Relaxed surfaces of YLa2Te4 (I-42d)

Miller indices refer to the conventional cell with roughly a = 9.4 Å, c = 9.6 Å. A slab's termination, or an adsorbate's site, needn't be the most stable one. Unless it was free, the lattice is the bulk crystal's, which may come from another functional.

A (100) slab (8 La, 16 Te and 4 Y atoms), relaxed in r2SCAN+rVV10 with the first 11 atoms held:
28
Lattice="9.4738 0 0 0 9.67 0 0 0 25.1138" pbc="T T F"
Te 1.722 4.389 11.172
Te 3.015 7.698 11.172
Y 4.737 4.835 11.864
Y 0 7.252 11.864
Te 7.752 4.389 12.557
Te 6.459 7.698 12.557
La 7.105 1.209 12.997
Te 0.693 0.446 13.586
Te 4.044 1.972 13.586
La 1.132 3.626 14.233
La 3.605 8.461 14.233
Te 3.265 9.333 7.837
La 2.364 6.421 8.517
Te 5.271 5.361 8.766
Te 8.732 6.723 8.843
La 5.965 8.492 9.473
La 7.957 3.721 9.573
Te 8.757 0.574 10.095
Te 5.387 2.003 10.24
La 2.368 1.136 10.71
Te 4.051 5.217 15.081
Te 0.673 6.875 15.101
La 7.097 6.049 15.226
Te 7.934 2.969 16.146
Te 6.24 9.11 16.18
Y 9.25 0.077 16.286
Y 4.939 2.332 16.299
Te 2.349 1.224 17.138

A (100) slab (8 La, 16 Te and 4 Y atoms), relaxed in r2SCAN+rVV10 with the first 15 atoms held:
28
Lattice="9.4738 0 0 0 9.67 0 0 0 25.1138" pbc="T T F"
Te 3.265 9.333 6.587
La 2.364 6.421 7.267
Te 5.271 5.361 7.516
Te 8.732 6.723 7.593
La 5.965 8.492 8.223
La 7.957 3.721 8.323
Te 8.757 0.574 8.845
Te 5.387 2.003 8.99
La 2.368 1.136 9.46
Te 1.722 4.389 9.922
Te 3.015 7.698 9.922
Y 4.737 4.835 10.614
Y 0 7.252 10.614
Te 7.752 4.389 11.307
Te 6.459 7.698 11.307
La 7.096 1.209 11.679
Te 0.663 0.46 12.144
Te 4.009 1.869 12.183
La 1.311 3.544 13.196
La 3.347 8.484 13.256
Te 4.048 5.182 13.833
Te 0.618 6.843 13.858
La 7.064 6.03 13.963
Y 9.186 0.045 14.873
Y 4.93 2.291 14.905
Te 7.926 2.936 14.857
Te 6.176 9.073 14.942
Te 2.311 1.173 15.704

A (100) slab with H added as an adsorbate (1 H, 8 La, 16 Te and 4 Y atoms), relaxed in r2SCAN+rVV10 with the first 15 atoms held:
29
Lattice="9.4738 0 0 0 9.67 0 0 0 25.1138" pbc="T T F"
Te 3.265 9.333 6.587
La 2.364 6.421 7.267
Te 5.271 5.361 7.516
Te 8.732 6.723 7.593
La 5.965 8.492 8.223
La 7.957 3.721 8.323
Te 8.757 0.574 8.845
Te 5.387 2.003 8.99
La 2.368 1.136 9.46
Te 1.722 4.389 9.922
Te 3.015 7.698 9.922
Y 4.737 4.835 10.614
Y 0 7.252 10.614
Te 7.752 4.389 11.307
Te 6.459 7.698 11.307
La 7.12 1.223 11.738
Te 0.665 0.418 12.196
Te 4.026 1.958 12.164
La 1.381 3.507 13.224
La 3.476 8.505 13.159
Te 0.821 6.712 13.557
Te 4.193 5.246 13.892
La 7.246 6.169 14.141
Te 7.981 2.907 14.841
Te 6.165 9.264 14.768
Y 4.921 2.394 14.911
Y 9.226 9.358 14.972
Te 2.36 1.04 15.671
H 8.419 7.524 15.712
